Relaxed structures from a DFT study of Na on Ga's site at the threading screw (c-type) dislocation in GaN (P63mc)

They can include metastable forms and reference structures, such as a clean host or a free molecule. Learned potentials proposed many of the starting structures, and made any amorphous part.

The defect in the dipole's cell (Ga335N336Na, charge +2), relaxed in r2SCAN:
672
Lattice="17.5781 -19.2567 2.5678 20.6375 19.2567 -2.5087 0 0 10.3674" pbc="T T T"
N 15.362 13.303 -1.368
N 16.958 10.539 -1.332
N 23.301 10.577 -1.314
N 24.887 13.335 -1.296
N 20.13 10.556 -1.244
N 18.531 13.319 -1.176
N 21.709 13.331 -1.158
N 23.283 16.094 -0.984
Ga 13.754 8.692 -0.91
Ga 26.515 8.74 -0.911
N 20.103 16.085 -0.931
Ga 15.339 11.447 -0.787
Ga 15.356 5.95 -0.659
Ga 24.898 6.025 -0.707
Ga 16.942 8.703 -0.682
Ga 23.316 8.742 -0.682
Ga 24.917 11.479 -0.743
Ga 20.133 8.717 -0.605
Ga 18.529 11.459 -0.613
Ga 21.721 11.474 -0.6
Ga 16.921 14.202 -0.551
Ga 18.548 5.962 -0.517
Ga 21.736 5.972 -0.531
Ga 23.312 14.22 -0.508
Ga 23.358 3.224 -0.38
Ga 20.117 14.21 -0.449
Ga 16.97 3.213 -0.335
Ga 20.162 3.221 -0.294
N 4.25 3.234 -0.238
Ga 18.509 16.945 -0.214
Ga 21.697 16.96 -0.212
Ga 12.202 0.482 0.022
Ga 15.393 0.47 -0.017
Ga 18.579 0.47 -0.008
Ga 21.759 0.478 0
N 32.815 3.208 0.028
N 7.494 3.22 0.075
N 9.243 0.414 0.222
Ga 2.632 2.285 0.244
Ga 23.383 -2.277 0.373
Ga 5.82 2.283 0.374
Ga 34.467 2.269 0.408
N 28.18 -3.313 0.492
Ga 13.826 -2.28 0.465
N 9.055 5.94 0.513
N 31.239 5.968 0.472
Ga 26.544 -2.264 0.598
N 29.598 3.162 0.642
Ga 31.263 2.226 0.672
N 10.621 8.697 0.702
N 29.659 8.733 0.718
Ga 24.963 -5.049 0.782
N 8.941 -3.141 0.773
N 10.739 3.209 0.836
Ga 32.878 5.032 0.845
N 7.424 -5.917 0.909
Ga 12.243 -5.022 0.891
Ga 10.632 -2.265 0.93
Ga 9.045 2.391 0.891
Ga 7.394 5.031 0.884
N 28.073 5.958 0.89
N 12.226 5.942 0.977
N 13.793 8.699 1.045
N 26.486 8.731 1.046
Ga 10.652 -7.762 1.128
Ga 26.551 -7.822 1.086
N 29.043 -0.577 1.058
Ga 28.106 -5.089 1.205
N 31.34 -3.183 1.197
N 24.905 5.954 1.247
Ga 8.986 7.775 1.157
N 15.376 11.463 1.167
N 24.894 11.497 1.213
N 5.808 -3.162 1.318
N 26.531 3.149 1.28
Ga 29.707 5.009 1.285
N 15.377 5.921 1.297
N 16.961 8.697 1.272
N 20.136 8.709 1.349
N 23.31 8.724 1.272
N 18.544 11.471 1.341
Ga 9.059 -4.99 1.353
N 13.805 3.135 1.438
Ga 10.588 5.032 1.405
N 18.555 5.936 1.438
N 21.734 5.945 1.424
N 21.717 11.484 1.354
N 16.958 14.232 1.403
N 23.299 14.252 1.447
Ga 7.473 -7.766 1.484
Ga 29.734 -7.817 1.458
Ga 29.618 -2.391 1.536
Ga 12.167 7.786 1.543
Ga 28.115 7.8 1.517
N 20.123 14.239 1.504
N 34.494 -3.167 1.554
N 16.98 3.165 1.622
N 23.347 3.172 1.578
Ga 31.304 -5.065 1.712
N 7.165 -0.377 1.683
N 20.164 3.176 1.663
Ga 13.752 10.536 1.658
Ga 26.518 10.563 1.699
N 18.527 16.994 1.74
N 21.702 17 1.742
Ga 5.868 -5.034 1.78
N 4.167 -0.394 1.821
N 28.292 0.217 1.834
Ga 28.134 2.239 1.828
Ga 26.534 5.045 1.763
Ga 15.35 7.783 1.841
Ga 24.928 7.809 1.824
Ga 7.39 -2.263 1.895
N 1.028 -0.413 1.867
N 32.911 -0.393 1.912
N 36.089 -0.422 1.941
N 15.412 0.394 1.938
N 18.593 0.416 1.948
N 25.001 0.377 1.944
Ga 13.76 5.03 1.87
Ga 16.941 10.535 1.898
Ga 23.327 10.559 1.916
Ga 15.343 13.276 1.862
Ga 24.919 13.313 1.931
N 12.237 0.289 1.97
N 21.784 0.418 1.958
Ga 18.544 7.793 1.992
Ga 21.737 7.801 1.986
Ga 20.133 10.547 1.986
Ga 12.237 2.226 2.059
Ga 16.958 5.041 2.091
Ga 20.151 5.049 2.147
Ga 23.342 5.049 2.053
Ga 18.53 13.287 2.053
Ga 21.723 13.301 2.071
Ga 4.24 -2.285 2.195
Ga 32.877 -2.318 2.201
N 2.622 2.346 2.2
Ga 24.944 2.285 2.224
Ga 23.312 16.051 2.243
N 15.4 -16.03 2.321
N 18.612 -16.026 2.262
N 17.017 -2.336 2.266
N 20.21 -2.33 2.251
N 23.411 -2.336 2.334
Ga 8.803 0.343 2.319
Ga 15.393 2.288 2.311
N 5.808 2.369 2.323
Ga 20.118 16.038 2.296
N 13.834 -2.361 2.416
Ga 18.575 2.298 2.384
Ga 21.763 2.303 2.375
N 34.454 2.334 2.372
N 17.007 -13.29 2.506
N 20.216 -13.29 2.515
N 18.614 -5.072 2.475
N 21.812 -5.071 2.528
N 18.612 -10.551 2.604
N 17.014 -7.812 2.622
N 20.215 -7.812 2.612
N 15.419 -5.078 2.571
N 26.635 -2.375 2.595
Ga 2.604 0.458 2.602
Ga 5.716 0.466 2.604
N 13.799 -13.287 2.655
N 23.43 -13.299 2.698
N 21.818 -10.556 2.685
N 15.409 -10.549 2.679
N 25.007 -5.074 2.739
Ga 13.851 -0.463 2.739
Ga 17.013 -0.454 2.688
Ga 20.19 -0.449 2.69
Ga 23.374 -0.445 2.715
Ga 34.56 0.44 2.723
Ga 37.677 0.452 2.686
N 31.255 2.372 2.662
Ga 17.02 -16.974 2.816
N 13.815 -7.812 2.784
N 23.413 -7.815 2.755
N 12.232 -5.09 2.843
Ga 26.55 -0.49 2.786
N 7.425 5.05 2.838
N 32.853 5.091 2.802
N 25.019 -10.56 2.921
N 12.206 -10.532 2.902
N 10.681 -2.424 2.886
Ga 31.716 0.617 2.947
N 8.967 2.258 2.856
N 26.605 -7.804 3.043
Ga 18.619 -3.203 2.967
Ga 21.8 -3.198 3.006
Ga 4.203 3.209 2.989
Ga 15.425 -14.221 3.131
Ga 18.611 -14.221 3.066
N 10.61 -7.769 3.085
Ga 15.449 -3.21 3.052
Ga 10.721 -0.542 3.091
N 9.033 7.76 3.114
Ga 21.794 -14.223 3.156
Ga 17.02 -11.468 3.236
Ga 20.203 -11.468 3.241
Ga 17.03 -5.96 3.194
Ga 20.208 -5.956 3.175
N 28.206 -5.042 3.17
Ga 24.984 -3.195 3.181
Ga 32.906 3.241 3.238
N 29.64 5.025 3.247
Ga 15.434 -8.715 3.334
Ga 18.615 -8.713 3.252
Ga 21.795 -8.715 3.322
Ga 23.384 -5.957 3.309
N 9.007 -4.995 3.312
Ga 12.31 -3.246 3.347
Ga 7.376 3.175 3.285
Ga 13.833 -11.461 3.383
Ga 23.385 -11.473 3.407
N 7.43 -7.754 3.441
N 29.783 -7.797 3.415
Ga 13.857 -5.972 3.37
N 10.631 4.971 3.364
Ga 24.973 -8.719 3.542
N 29.886 -2.298 3.464
N 12.206 7.751 3.5
N 28.068 7.795 3.475
Ga 12.242 -8.699 3.56
Ga 26.552 -5.957 3.616
N 13.787 10.53 3.613
Ga 10.652 -11.459 3.671
Ga 10.656 -5.937 3.713
N 5.838 -4.983 3.738
N 31.38 -5.036 3.668
Ga 28.162 -3.203 3.726
N 26.463 5.037 3.716
Ga 8.979 5.925 3.736
Ga 31.286 5.959 3.688
N 26.484 10.567 3.655
N 27.962 2.206 3.766
N 13.8 4.987 3.826
N 15.377 7.766 3.796
N 24.893 7.805 3.777
N 15.356 13.322 3.814
Ga 9.061 -8.694 3.886
Ga 28.147 -8.721 3.878
N 7.426 -2.184 3.853
Ga 29.615 3.218 3.872
N 18.549 7.783 3.944
N 21.722 7.794 3.939
Ga 10.573 8.694 3.929
Ga 29.698 8.724 3.945
N 16.955 10.546 3.851
N 20.129 10.557 3.939
N 23.305 10.567 3.87
N 24.888 13.331 3.887
Ga 9.075 -3.181 3.972
N 12.244 2.179 4.005
Ga 10.572 3.147 4.007
N 16.97 5.012 4.045
N 23.306 5.028 4.007
N 18.527 13.323 4.008
N 21.709 13.329 4.026
Ga 29.731 -5.973 4.054
Ga 7.471 -5.936 4.137
N 20.141 5.025 4.1
Ga 28.098 5.973 4.128
N 32.956 -2.262 4.157
N 4.248 -2.238 4.151
N 24.858 2.246 4.176
Ga 12.162 5.935 4.204
N 23.282 16.094 4.2
N 15.389 2.247 4.264
N 18.563 2.263 4.338
N 21.729 2.267 4.329
Ga 13.752 8.698 4.272
Ga 26.516 8.729 4.274
N 20.098 16.089 4.253
Ga 31.327 -3.258 4.434
Ga 15.335 11.46 4.394
Ga 24.919 11.475 4.441
Ga 5.884 -3.189 4.541
Ga 29.821 -0.692 4.462
N 5.867 0.518 4.541
Ga 26.462 3.251 4.49
Ga 15.353 5.952 4.523
Ga 24.915 5.987 4.471
Ga 16.941 8.707 4.501
Ga 23.324 8.728 4.5
N 16.982 -0.49 4.643
N 20.164 -0.487 4.644
N 2.649 0.496 4.555
N 37.676 0.49 4.64
Ga 20.134 8.717 4.579
Ga 18.528 11.462 4.571
Ga 21.723 11.471 4.583
Ga 16.918 14.212 4.635
N 13.781 -0.506 4.697
N 23.325 -0.494 4.669
N 26.434 -0.498 4.729
N 34.503 0.482 4.679
Ga 13.759 3.206 4.657
Ga 18.546 5.965 4.666
Ga 21.736 5.974 4.653
Ga 20.115 14.212 4.734
Ga 23.312 14.218 4.676
N 17.01 -16.921 4.773
Ga 34.508 -3.237 4.777
N 31.362 0.414 4.78
Ga 16.964 3.214 4.848
Ga 23.328 3.231 4.812
N 18.602 -3.228 4.922
Ga 7.51 -0.443 4.911
N 4.257 3.229 4.946
Ga 20.15 3.222 4.891
N 18.607 -14.178 5.02
N 15.396 -3.23 5.009
N 21.806 -3.231 4.963
Ga 27.987 0.536 4.985
Ga 18.502 16.955 4.97
Ga 21.694 16.961 4.972
N 15.409 -14.18 5.087
N 21.805 -14.174 5.109
N 17.006 -5.966 5.148
N 20.212 -5.969 5.13
N 25.016 -3.232 5.143
Ga 1.061 -0.467 5.098
Ga 4.257 -0.461 5.051
N 10.5 -0.431 5.079
N 17.008 -11.442 5.189
N 20.21 -11.444 5.194
N 18.61 -8.706 5.205
Ga 32.964 -0.541 5.197
Ga 36.104 -0.48 5.181
Ga 12.217 0.475 5.182
Ga 15.396 0.469 5.163
Ga 18.577 0.469 5.176
Ga 21.746 0.476 5.183
Ga 24.884 0.497 5.167
N 32.837 3.237 5.195
N 13.808 -11.436 5.337
N 15.407 -8.702 5.287
N 21.815 -8.713 5.275
N 13.799 -5.961 5.326
N 23.417 -5.975 5.265
N 12.18 -3.214 5.309
N 7.501 3.217 5.26
N 23.413 -11.458 5.361
Ga 2.637 2.283 5.428
Ga 15.435 -16.051 5.548
Ga 18.609 -16.049 5.49
N 12.2 -8.695 5.515
N 25.016 -8.726 5.497
Ga 17.014 -2.284 5.495
Ga 20.198 -2.282 5.479
N 9.307 0.317 5.465
N 10.609 -11.455 5.626
N 26.619 -5.964 5.571
Ga 13.835 -2.283 5.649
Ga 23.38 -2.275 5.563
Ga 5.83 2.277 5.553
Ga 34.478 2.276 5.596
N 31.244 5.985 5.644
Ga 17.019 -13.297 5.735
Ga 20.198 -13.297 5.745
N 10.591 -5.933 5.672
Ga 18.613 -5.036 5.705
N 28.269 -3.166 5.683
N 9.053 5.941 5.695
Ga 18.611 -10.544 5.835
N 9.018 -8.695 5.842
N 28.198 -8.734 5.833
Ga 20.205 -7.791 5.842
Ga 15.43 -5.037 5.801
Ga 21.796 -5.036 5.758
Ga 26.55 -2.266 5.818
N 29.597 3.244 5.796
Ga 13.844 -13.286 5.881
Ga 23.378 -13.307 5.925
Ga 15.43 -10.54 5.909
Ga 21.794 -10.548 5.915
Ga 17.022 -7.789 5.853
Ga 31.285 2.358 5.906
N 10.619 8.694 5.885
N 29.655 8.74 5.901
Ga 13.836 -7.789 6.014
Ga 23.387 -7.795 5.984
N 29.787 -5.958 6.006
Ga 24.971 -5.031 5.97
N 8.955 -3.149 5.953
N 10.734 3.21 6.006
Ga 32.889 5.058 6.04
Ga 24.978 -10.56 6.148
Ga 12.241 -10.536 6.127
N 7.426 -5.922 6.094
Ga 12.248 -5.032 6.075
Ga 10.652 -2.272 6.085
Ga 9.052 2.391 6.066
Ga 7.395 5.028 6.068
N 28.057 5.976 6.082
N 12.224 5.94 6.16
N 13.793 8.695 6.227
N 26.479 8.742 6.228
Ga 10.649 -7.77 6.311
Ga 26.564 -7.794 6.268
Ga 8.984 7.774 6.34
N 15.38 11.451 6.348
Ga 28.142 -5.01 6.376
N 31.311 -3.122 6.393
N 26.426 3.211 6.414
N 24.886 5.976 6.422
N 24.892 11.503 6.396
Ga 9.062 -4.993 6.535
N 5.809 -3.165 6.5
Ga 29.716 5.077 6.484
N 15.377 5.922 6.48
N 16.961 8.694 6.455
N 20.134 8.711 6.532
N 23.303 8.733 6.452
N 18.543 11.472 6.524
N 21.715 11.487 6.536
Ga 29.733 -7.798 6.642
N 13.805 3.141 6.617
Ga 10.585 5.032 6.581
N 18.554 5.936 6.621
N 21.729 5.949 6.607
N 16.956 14.234 6.589
N 23.298 14.255 6.63
Ga 7.473 -7.772 6.668
N 34.486 -3.155 6.737
Ga 12.165 7.785 6.725
Ga 28.107 7.817 6.706
N 20.123 14.241 6.687
N 16.977 3.166 6.805
N 20.157 3.177 6.847
N 23.332 3.177 6.771
Ga 13.752 10.53 6.84
Ga 31.298 -5.028 6.888
Ga 29.675 -2.165 6.86
N 7.174 -0.381 6.872
Ga 28.099 2.427 6.933
Ga 26.516 10.572 6.884
N 18.526 16.994 6.924
N 21.7 17.001 6.926
Ga 5.869 -5.038 6.964
N 4.165 -0.397 7
N 28.152 0.432 7.008
Ga 26.504 5.072 6.956
Ga 15.35 7.783 7.025
Ga 24.919 7.822 7.007
Ga 15.352 13.258 7.043
Ga 7.395 -2.278 7.074
N 1.019 -0.412 7.052
N 32.848 -0.365 7.139
N 36.055 -0.409 7.136
N 12.246 0.318 7.146
N 15.411 0.399 7.12
N 18.59 0.417 7.132
N 21.776 0.418 7.14
N 24.971 0.395 7.128
Ga 13.761 5.033 7.052
Ga 16.944 10.53 7.081
Ga 23.324 10.565 7.099
Ga 24.919 13.319 7.115
Ga 12.231 2.251 7.235
Ga 23.337 5.057 7.239
Ga 18.544 7.792 7.175
Ga 21.735 7.805 7.17
Ga 20.133 10.548 7.169
Ga 18.53 13.288 7.236
Ga 16.957 5.042 7.275
Ga 20.149 5.05 7.331
Ga 21.722 13.303 7.254
N 18.617 -16.026 7.445
Ga 4.239 -2.288 7.38
N 17.014 -2.334 7.45
N 20.208 -2.33 7.435
Ga 32.874 -2.296 7.399
N 2.624 2.344 7.384
Ga 24.943 2.304 7.429
Ga 23.311 16.053 7.427
N 15.408 -16.026 7.503
N 23.41 -2.333 7.521
N 29.376 -0.211 7.49
Ga 8.781 0.353 7.493
Ga 15.391 2.293 7.494
N 5.813 2.365 7.502
Ga 20.116 16.039 7.479
N 13.83 -2.348 7.602
Ga 18.572 2.299 7.569
Ga 21.756 2.304 7.559
N 34.456 2.346 7.552
N 17.01 -13.287 7.689
N 20.218 -13.291 7.699
N 18.613 -5.071 7.659
N 21.81 -5.071 7.712
N 13.806 -13.277 7.836
N 18.613 -10.55 7.788
N 17.013 -7.809 7.805
N 20.213 -7.812 7.796
N 15.416 -5.073 7.755
N 26.639 -2.383 7.768
Ga 2.598 0.457 7.786
Ga 5.706 0.465 7.787
N 23.429 -13.302 7.883
N 21.818 -10.557 7.868
N 15.41 -10.543 7.862
N 23.411 -7.816 7.938
N 25.003 -5.072 7.922
Ga 13.86 -0.453 7.926
Ga 17.012 -0.452 7.872
Ga 20.187 -0.448 7.875
Ga 23.369 -0.439 7.908
Ga 34.48 0.454 7.914
Ga 37.656 0.453 7.869
Ga 31.308 0.574 7.932
N 31.265 2.453 7.852
Ga 17.026 -16.973 8.002
N 13.813 -7.802 7.967
N 12.222 -5.071 8.029
Ga 26.539 -0.465 7.996
N 8.982 2.22 8.035
N 7.435 5.031 8.021
N 32.872 5.098 7.993
N 25.016 -10.565 8.103
N 12.208 -10.524 8.082
N 10.665 -2.361 8.054
N 26.599 -7.818 8.221
Ga 15.445 -3.205 8.237
Ga 18.617 -3.202 8.151
Ga 21.799 -3.198 8.191
Ga 4.205 3.205 8.172
Ga 15.429 -14.217 8.316
Ga 18.613 -14.221 8.25
Ga 21.796 -14.227 8.339
N 10.608 -7.761 8.268
N 28.196 -5.085 8.328
Ga 10.811 -0.497 8.263
N 9.032 7.751 8.298
Ga 17.021 -11.465 8.42
Ga 20.203 -11.469 8.425
Ga 18.614 -8.712 8.435
Ga 17.028 -5.957 8.377
Ga 20.206 -5.956 8.36
Ga 24.985 -3.19 8.379
Ga 32.91 3.228 8.436
N 29.7 5.149 8.431
Ga 15.433 -8.709 8.517
Ga 21.794 -8.716 8.505
Ga 23.381 -5.958 8.493
N 9.008 -4.975 8.497
Ga 12.297 -3.224 8.523
Ga 7.379 3.158 8.478
N 10.633 4.967 8.545
Ga 13.836 -11.451 8.567
Ga 23.383 -11.476 8.59
N 29.781 -7.806 8.598
N 7.429 -7.745 8.625
Ga 13.852 -5.961 8.553
Ga 12.242 -8.69 8.742
Ga 24.968 -8.726 8.724
N 28.024 2.681 8.74
N 12.207 7.747 8.683
N 28.071 7.828 8.66
Ga 26.543 -5.976 8.79
N 31.391 -5.072 8.839
N 29.87 -2.422 8.814
N 13.79 10.52 8.795
N 26.482 10.578 8.839
Ga 10.657 -11.441 8.851
Ga 10.652 -5.928 8.898
N 5.838 -4.974 8.922
Ga 28.132 -3.277 8.919
N 26.433 5.136 8.905
Ga 8.982 5.918 8.922
Ga 31.332 6.012 8.88
N 7.422 -2.16 9.035
Ga 29.7 3.332 9.025
N 13.803 4.987 9.01
N 15.38 7.762 8.98
N 24.88 7.836 8.96
Ga 9.06 -8.686 9.07
Ga 28.144 -8.726 9.06
N 18.551 7.781 9.128
N 21.721 7.795 9.124
Ga 10.572 8.685 9.114
Ga 29.706 8.739 9.128
Ga 29.732 -5.984 9.236
Ga 9.064 -3.16 9.166
N 12.259 2.186 9.183
Ga 10.615 3.165 9.233
N 16.972 5.01 9.229
N 23.308 5.033 9.193
Ga 7.472 -5.927 9.321
N 32.952 -2.264 9.345
N 4.245 -2.234 9.335
N 20.142 5.024 9.284
Ga 28.111 6.001 9.297
N 15.394 2.247 9.447
N 24.933 2.27 9.385
Ga 12.167 5.935 9.39
Ga 29.718 -0.687 9.55
N 18.571 2.263 9.522
N 21.746 2.27 9.512
Ga 31.365 -3.317 9.632
Ga 5.884 -3.179 9.728
N 2.638 0.497 9.738
N 5.838 0.531 9.718
Ga 26.522 3.35 9.663
N 16.98 -0.488 9.827
N 20.17 -0.483 9.829
N 37.662 0.49 9.822
Ga 13.769 3.206 9.845
N 26.457 -0.603 9.902
N 13.767 -0.498 9.881
N 23.337 -0.483 9.861
N 31.263 0.436 9.894
N 34.472 0.482 9.866
N 17.011 -16.92 9.957
Ga 34.508 -3.232 9.963
Na 27.903 0.993 10.015
N 18.6 -3.226 10.106
N 21.802 -3.231 10.147
Ga 7.477 -0.407 10.116
N 18.611 -14.18 10.204
N 15.39 -3.224 10.192
Ga 4.245 -0.456 10.238
N 10.43 -0.352 10.221
N 15.417 -14.178 10.27
N 21.807 -14.179 10.292
N 17.005 -5.963 10.331
N 20.209 -5.97 10.313
N 24.998 -3.265 10.335
Ga 1.05 -0.465 10.279
Ga 32.875 -0.5 10.296
Ga 36.081 -0.479 10.349
Ga 24.964 0.444 10.335
N 17.011 -11.441 10.373
N 20.21 -11.447 10.378
N 18.61 -8.705 10.388
N 23.407 -5.988 10.448
N 23.413 -11.47 10.544
N 13.815 -11.429 10.521
N 15.408 -8.696 10.471
N 21.811 -8.72 10.459
N 13.796 -5.949 10.508
N 12.158 -3.194 10.484
Ga 15.433 -16.051 10.73
Ga 18.609 -16.051 10.674
N 12.206 -8.678 10.697
N 25.006 -8.745 10.68
N 26.593 -6.013 10.748
Ga 17.011 -2.282 10.679
Ga 20.198 -2.28 10.662
N 10.63 -11.413 10.806
Ga 17.024 -13.297 10.919
Ga 20.2 -13.3 10.928
N 10.588 -5.924 10.856
Ga 18.613 -5.034 10.889
Ga 21.794 -5.037 10.941
Ga 18.613 -10.543 11.018
N 9.02 -8.681 11.025
N 28.194 -8.747 11.018
Ga 17.023 -7.786 11.037
Ga 20.205 -7.792 11.026
Ga 15.43 -5.032 10.986
Ga 13.855 -13.282 11.066
Ga 23.382 -13.318 11.109
Ga 21.794 -10.554 11.098
Ga 15.435 -10.535 11.093
Ga 13.84 -7.777 11.198
Ga 23.383 -7.804 11.168
N 29.781 -5.983 11.194
Ga 24.974 -10.572 11.333
Ga 12.256 -10.515 11.313
